Relaxed surfaces of Ba2TiMnO6 (R3m)

Miller indices refer to the conventional cell with roughly a = 5.7 Å, c = 27.9 Å. A slab's termination, or an adsorbate's site, needn't be the most stable one. Unless it was free, the lattice is the bulk crystal's, which may come from another functional.

A (11-20) slab with H added as an adsorbate (24 Ba, 1 H, 12 Mn, 72 O and 12 Ti atoms, net moment 1 μB), relaxed in r2SCAN with the first 32 atoms held:
121
Lattice="9.8655 0 0 -3.2875 18.6126 0 0 0 24.3635" pbc="T T F"
O 5.765 5.826 6.849
O 7.466 8.426 6.877
O -0.809 15.133 6.85
O 0.887 17.736 6.883
O 0.869 1.423 7.023
O 7.381 3.332 6.963
O 4.166 10.736 7.02
O 0.812 12.641 6.963
Ti 6.54 7.292 7.822
Ti -0.038 16.6 7.827
Ba 3.351 1.341 8.02
Mn 6.548 4.685 8.013
O 4.782 8.179 8.038
Ba 6.646 10.646 8.018
Mn -0.024 13.992 8.012
O -1.797 17.483 8.042
O 8.178 0.998 8.121
O 5.191 3.307 8.101
Ba -0.154 3.653 8.085
O 7.993 5.881 8.086
O 1.609 10.301 8.117
O -1.379 12.611 8.099
Ba 3.14 12.963 8.085
O 1.418 15.19 8.09
Ti 0.183 0.298 8.157
Mn 6.737 2.225 8.243
Ba -0.121 8.019 8.185
Ti 3.477 9.609 8.15
Mn 0.167 11.531 8.241
Ba 3.166 17.33 8.188
Ba 3.49 5.759 8.25
Ba 6.781 15.065 8.251
O 5.779 1.049 9.411
O 7.378 3.398 9.429
O 5.761 5.722 9.38
O -0.795 10.341 9.423
O 0.805 12.701 9.42
O -0.813 15.027 9.374
O 2.399 8.057 9.462
O 5.691 17.377 9.469
O 0.85 1.089 9.649
O 0.872 5.768 9.642
O 7.341 8.19 9.555
O 5.649 12.681 9.64
O 4.168 15.041 9.601
O 0.747 17.52 9.553
O 2.356 3.416 9.657
O 4.125 10.354 9.679
O 3.306 1.192 10.933
Ba 8.208 1.218 10.933
Mn 1.697 2.185 10.938
O 0.195 3.374 10.947
Ba 4.958 3.52 10.929
Ba 8.096 5.747 10.932
O 3.096 5.777 10.941
Ti 1.634 7.225 10.898
Ba 4.997 7.904 10.899
O -0.046 8.096 10.94
O 6.586 10.468 10.943
Ba 1.576 10.615 10.949
Mn 4.986 11.499 10.918
O 3.49 12.653 10.908
Mn 4.886 13.947 10.923
Ba 1.509 15.048 10.941
O 6.378 15.07 10.927
Ti 4.934 16.538 10.934
Ba -1.604 17.239 10.948
O 3.222 17.415 10.924
Ti 1.52 18.558 10.938
Mn 1.602 4.636 10.955
Ti 8.099 9.281 10.951
Ba -1.587 12.874 10.962
O 0.851 1.081 12.219
O 2.363 3.406 12.227
O 5.648 12.703 12.203
O 4.154 15.045 12.228
O 0.892 5.762 12.274
O 7.311 8.177 12.301
O 4.132 10.437 12.319
O 0.764 17.522 12.297
O 5.785 1.046 12.439
O 7.371 3.395 12.447
O 2.467 8.115 12.389
O -0.813 10.297 12.412
O 0.817 12.823 12.4
O 5.687 17.381 12.384
O 5.761 5.716 12.495
O -0.821 15.062 12.488
Mn 6.74 2.21 13.622
Ba 3.496 5.687 13.621
Ti 3.364 9.443 13.564
Ba 6.805 15.032 13.648
Ti 0.191 0.287 13.714
O 8.176 0.995 13.749
Ba -0.141 8 13.689
Mn 0.094 11.429 13.746
Ba 3.079 12.963 13.717
Ba 3.152 17.301 13.683
O 5.187 3.299 13.77
Ba -0.15 3.633 13.786
O 7.988 5.878 13.788
Ba 6.65 10.647 13.819
O -1.433 12.621 13.776
Mn -0.004 13.927 13.802
O 1.431 15.187 13.771
O -1.806 17.486 13.832
Ba 3.356 1.287 13.862
Mn 6.548 4.663 13.856
O 4.732 8.156 13.863
O 1.636 10.176 13.851
Ti 6.534 7.265 14.039
Ti -0.042 16.533 14.07
O 0.871 1.424 14.845
O 7.38 3.325 14.909
O 0.809 12.64 14.92
O 5.761 5.81 15.022
O 7.438 8.419 14.984
O 4.158 10.702 14.979
O -0.803 15.114 15.018
O 0.892 17.708 14.987
H 3.87 10.546 15.882

A (11-20) slab with H added as an adsorbate (24 Ba, 1 H, 12 Mn, 72 O and 12 Ti atoms, net moment 1 μB), relaxed in r2SCAN with the first 32 atoms held:
121
Lattice="9.8655 0 0 -3.2875 18.6126 0 0 0 24.3635" pbc="T T F"
O 5.765 5.826 6.849
O 7.466 8.426 6.877
O -0.809 15.133 6.85
O 0.887 17.736 6.883
O 0.869 1.423 7.023
O 7.381 3.332 6.963
O 4.166 10.736 7.02
O 0.812 12.641 6.963
Ti 6.54 7.292 7.822
Ti -0.038 16.6 7.827
Ba 3.351 1.341 8.02
Mn 6.548 4.685 8.013
O 4.782 8.179 8.038
Ba 6.646 10.646 8.018
Mn -0.024 13.992 8.012
O -1.797 17.483 8.042
O 8.178 0.998 8.121
O 5.191 3.307 8.101
Ba -0.154 3.653 8.085
O 7.993 5.881 8.086
O 1.609 10.301 8.117
O -1.379 12.611 8.099
Ba 3.14 12.963 8.085
O 1.418 15.19 8.09
Ti 0.183 0.298 8.157
Mn 6.737 2.225 8.243
Ba -0.121 8.019 8.185
Ti 3.477 9.609 8.15
Mn 0.167 11.531 8.241
Ba 3.166 17.33 8.188
Ba 3.49 5.759 8.25
Ba 6.781 15.065 8.251
O 5.777 1.044 9.423
O 7.374 3.399 9.423
O 5.767 5.731 9.38
O -0.798 10.347 9.447
O 0.803 12.692 9.43
O -0.811 15.02 9.377
O 2.398 8.072 9.461
O 5.688 17.371 9.454
O 2.359 3.404 9.642
O 0.864 5.748 9.608
O 7.337 8.219 9.559
O 4.15 10.379 9.647
O 5.653 12.701 9.646
O 4.156 15.038 9.61
O 0.752 17.506 9.558
O 0.852 1.074 9.653
O 3.31 1.182 10.938
Mn 1.694 2.185 10.933
O 0.195 3.359 10.92
Ba 4.977 3.542 10.943
Mn 1.59 4.634 10.921
O 3.088 5.773 10.923
Ba 8.106 5.753 10.924
Ti 1.646 7.229 10.922
Ba 4.966 7.949 10.922
O -0.072 8.109 10.932
Ti 8.126 9.301 10.897
Ba 1.653 10.536 10.94
O 6.615 10.489 10.936
Mn 4.992 11.493 10.934
O 3.488 12.652 10.934
Ba -1.616 12.869 10.937
Mn 4.884 13.943 10.929
Ba 1.52 15.074 10.933
O 6.38 15.07 10.924
Ti 4.934 16.542 10.921
Ba -1.609 17.267 10.934
O 3.219 17.401 10.925
Ti 1.531 18.581 10.944
Ba 8.194 1.271 10.973
O 0.85 1.088 12.223
O 2.357 3.411 12.211
O 0.868 5.75 12.241
O 4.163 10.37 12.221
O 5.654 12.707 12.218
O 4.157 15.046 12.242
O 7.311 8.198 12.321
O 0.747 17.494 12.306
O 5.778 1.015 12.413
O 7.385 3.597 12.403
O 2.406 8.069 12.38
O -0.793 10.336 12.447
O 0.808 12.689 12.435
O 5.703 17.368 12.368
O -0.812 15.015 12.485
O 5.726 5.794 12.569
Ba 3.448 5.728 13.59
Mn 0.174 11.527 13.628
Ba 6.782 15.084 13.61
Ti 0.19 0.312 13.735
Mn 6.677 2.121 13.74
Ba -0.092 8.03 13.662
Ti 3.493 9.6 13.722
Ba 3.179 17.325 13.679
O 8.212 0.939 13.791
Ba 3.36 1.35 13.846
O 5.157 3.331 13.755
Ba -0.181 3.644 13.762
Mn 6.589 4.601 13.758
O 7.974 5.907 13.832
O 1.617 10.293 13.752
Ba 6.654 10.671 13.839
O -1.374 12.603 13.768
Ba 3.142 12.964 13.775
O 1.421 15.182 13.777
O -1.794 17.48 13.835
Ti 6.586 7.333 13.94
O 4.773 8.159 13.855
Mn -0.023 13.992 13.854
Ti -0.031 16.607 14.035
O 4.178 10.736 14.847
O 0.898 1.442 14.852
O 7.374 3.378 14.924
O 0.817 12.634 14.903
O 7.467 8.421 14.972
O -0.807 15.129 15.012
O 0.894 17.734 14.986
O 5.725 5.789 15.131
H 6.156 5.586 15.967

A (11-20) slab with H added as an adsorbate (24 Ba, 1 H, 12 Mn, 72 O and 12 Ti atoms, net moment 1 μB), relaxed in r2SCAN with the first 32 atoms held:
121
Lattice="9.8655 0 0 -3.2875 18.6126 0 0 0 24.3635" pbc="T T F"
O 5.765 5.826 6.849
O 7.466 8.426 6.877
O -0.809 15.133 6.85
O 0.887 17.736 6.883
O 0.869 1.423 7.023
O 7.381 3.332 6.963
O 4.166 10.736 7.02
O 0.812 12.641 6.963
Ti 6.54 7.292 7.822
Ti -0.038 16.6 7.827
Ba 3.351 1.341 8.02
Mn 6.548 4.685 8.013
O 4.782 8.179 8.038
Ba 6.646 10.646 8.018
Mn -0.024 13.992 8.012
O -1.797 17.483 8.042
O 8.178 0.998 8.121
O 5.191 3.307 8.101
Ba -0.154 3.653 8.085
O 7.993 5.881 8.086
O 1.609 10.301 8.117
O -1.379 12.611 8.099
Ba 3.14 12.963 8.085
O 1.418 15.19 8.09
Ti 0.183 0.298 8.157
Mn 6.737 2.225 8.243
Ba -0.121 8.019 8.185
Ti 3.477 9.609 8.15
Mn 0.167 11.531 8.241
Ba 3.166 17.33 8.188
Ba 3.49 5.759 8.25
Ba 6.781 15.065 8.251
O 5.773 1.043 9.427
O 7.375 3.393 9.429
O 5.765 5.722 9.376
O -0.793 10.347 9.42
O 0.802 12.7 9.428
O -0.811 15.028 9.378
O 2.404 8.073 9.474
O 5.685 17.376 9.46
O 2.375 3.397 9.646
O 0.882 5.744 9.607
O 7.33 8.208 9.558
O 4.147 10.383 9.647
O 5.647 12.711 9.644
O 4.148 15.05 9.616
O 0.75 17.508 9.561
O 0.854 1.073 9.653
O 3.307 1.174 10.944
Mn 1.697 2.184 10.932
O 0.205 3.362 10.912
Ba 4.978 3.529 10.939
Mn 1.609 4.638 10.919
Ba 8.109 5.74 10.922
O 3.101 5.772 10.932
Ti 1.647 7.233 10.933
Ba 4.972 7.95 10.928
O -0.067 8.104 10.933
Ti 8.098 9.265 10.932
Ba 1.635 10.534 10.93
O 6.604 10.495 10.929
Mn 4.987 11.496 10.93
O 3.481 12.661 10.932
Ba -1.621 12.851 10.931
Mn 4.877 13.946 10.931
Ba 1.516 15.054 10.934
O 6.373 15.079 10.927
Ti 4.931 16.543 10.924
Ba -1.618 17.258 10.939
O 3.211 17.413 10.931
Ti 1.519 18.559 10.927
Ba 8.197 1.269 10.97
O 0.834 1.097 12.228
O 2.36 3.405 12.217
O 0.877 5.744 12.238
O 4.148 10.383 12.215
O 5.648 12.712 12.217
O 4.151 15.051 12.246
O 7.325 8.216 12.313
O 0.748 17.498 12.305
O 5.776 1.033 12.442
O 2.401 8.07 12.395
O -0.794 10.348 12.444
O 0.798 12.701 12.436
O 5.695 17.376 12.374
O 7.448 3.525 12.5
O 5.762 5.698 12.458
O -0.817 15.027 12.49
Ba 3.496 5.751 13.622
Mn 0.163 11.531 13.621
Ba 6.775 15.067 13.609
Ti 0.177 0.309 13.735
Mn 6.658 2.098 13.714
Ba -0.12 3.66 13.703
Ba -0.122 8.028 13.67
Ti 3.477 9.604 13.708
O 1.609 10.306 13.743
Ba 3.168 17.308 13.679
O 8.185 0.937 13.806
Ba 3.346 1.337 13.84
O 5.191 3.314 13.816
Mn 6.572 4.69 13.751
O 7.996 5.914 13.756
O 4.778 8.173 13.821
Ba 6.644 10.647 13.84
O -1.385 12.609 13.765
Ba 3.135 12.954 13.777
O 1.413 15.185 13.782
O -1.801 17.49 13.834
Mn -0.031 13.991 13.855
Ti -0.041 16.6 14.041
Ti 6.544 7.297 14.066
O 4.165 10.728 14.844
O 0.878 1.445 14.853
O 0.806 12.638 14.903
O 5.777 5.817 14.991
O 7.461 8.43 15.015
O -0.817 15.132 15.016
O 0.886 17.733 14.988
O 7.416 3.383 15.076
H 6.921 3.511 15.891

A (11-20) slab (24 Ba, 12 Mn, 72 O and 12 Ti atoms), relaxed in r2SCAN with the first 32 atoms held:
120
Lattice="9.8655 0 0 -3.2875 18.6126 0 0 0 24.3635" pbc="T T F"
O 5.765 5.826 6.849
O 7.466 8.426 6.877
O -0.809 15.133 6.85
O 0.887 17.736 6.883
O 0.869 1.423 7.023
O 7.381 3.332 6.963
O 4.166 10.736 7.02
O 0.812 12.641 6.963
Ti 6.54 7.292 7.822
Ti -0.038 16.6 7.827
Ba 3.351 1.341 8.02
Mn 6.548 4.685 8.013
O 4.782 8.179 8.038
Ba 6.646 10.646 8.018
Mn -0.024 13.992 8.012
O -1.797 17.483 8.042
O 8.178 0.998 8.121
O 5.191 3.307 8.101
Ba -0.154 3.653 8.085
O 7.993 5.881 8.086
O 1.609 10.301 8.117
O -1.379 12.611 8.099
Ba 3.14 12.963 8.085
O 1.418 15.19 8.09
Ti 0.183 0.298 8.157
Mn 6.737 2.225 8.243
Ba -0.121 8.019 8.185
Ti 3.477 9.609 8.15
Mn 0.167 11.531 8.241
Ba 3.166 17.33 8.188
Ba 3.49 5.759 8.25
Ba 6.781 15.065 8.251
O 5.777 1.042 9.424
O 7.374 3.395 9.429
O 5.764 5.723 9.377
O -0.794 10.346 9.419
O 0.802 12.7 9.428
O -0.812 15.028 9.377
O 2.4 8.068 9.47
O 5.688 17.376 9.47
O 0.854 1.075 9.65
O 2.357 3.402 9.647
O 0.862 5.743 9.617
O 7.332 8.204 9.558
O 4.146 10.383 9.647
O 5.65 12.71 9.646
O 4.153 15.05 9.617
O 0.754 17.51 9.562
O 3.312 1.183 10.934
Ba 8.208 1.228 10.934
Mn 1.696 2.187 10.933
O 0.192 3.355 10.933
Ba 4.955 3.547 10.933
Mn 1.588 4.637 10.933
O 3.085 5.77 10.932
Ba 8.096 5.754 10.932
Ti 1.644 7.23 10.931
Ba 4.97 7.947 10.931
O -0.071 8.105 10.932
Ti 8.104 9.267 10.93
Ba 1.635 10.533 10.931
O 6.604 10.49 10.931
Mn 4.987 11.493 10.931
O 3.484 12.661 10.931
Ba -1.619 12.852 10.931
Mn 4.88 13.943 10.932
Ba 1.52 15.061 10.933
O 6.377 15.078 10.932
Ti 4.932 16.537 10.933
Ba -1.607 17.253 10.935
O 3.218 17.412 10.934
Ti 1.524 18.576 10.933
O 0.855 1.076 12.217
O 2.358 3.403 12.219
O 0.862 5.744 12.247
O 4.146 10.383 12.215
O 5.649 12.71 12.217
O 4.153 15.05 12.246
O 7.331 8.205 12.307
O 0.754 17.512 12.309
O 5.779 1.041 12.445
O 7.375 3.395 12.435
O 2.401 8.069 12.391
O -0.794 10.348 12.443
O 0.803 12.7 12.434
O 5.689 17.376 12.394
O 5.763 5.722 12.486
O -0.812 15.029 12.486
Mn 6.74 2.226 13.623
Ba 3.492 5.76 13.615
Mn 0.166 11.532 13.62
Ba 6.781 15.064 13.614
Ti 0.186 0.303 13.714
O 8.182 0.998 13.746
Ba -0.119 8.022 13.678
Ti 3.477 9.61 13.712
O 1.607 10.303 13.745
Ba 3.168 17.328 13.679
Ba 3.355 1.344 13.848
O 5.192 3.308 13.764
Ba -0.153 3.657 13.78
O 7.994 5.884 13.776
O 4.78 8.181 13.827
Ba 6.647 10.649 13.846
O -1.382 12.613 13.761
Ba 3.138 12.963 13.779
O 1.418 15.192 13.777
O -1.797 17.486 13.829
Mn 6.549 4.688 13.851
Mn -0.026 13.994 13.851
Ti 6.543 7.297 14.039
Ti -0.035 16.603 14.04
O 0.875 1.432 14.843
O 4.166 10.738 14.842
O 7.384 3.335 14.901
O 0.809 12.64 14.899
O 5.766 5.828 15.013
O 7.467 8.429 14.988
O -0.809 15.134 15.014
O 0.889 17.737 14.989
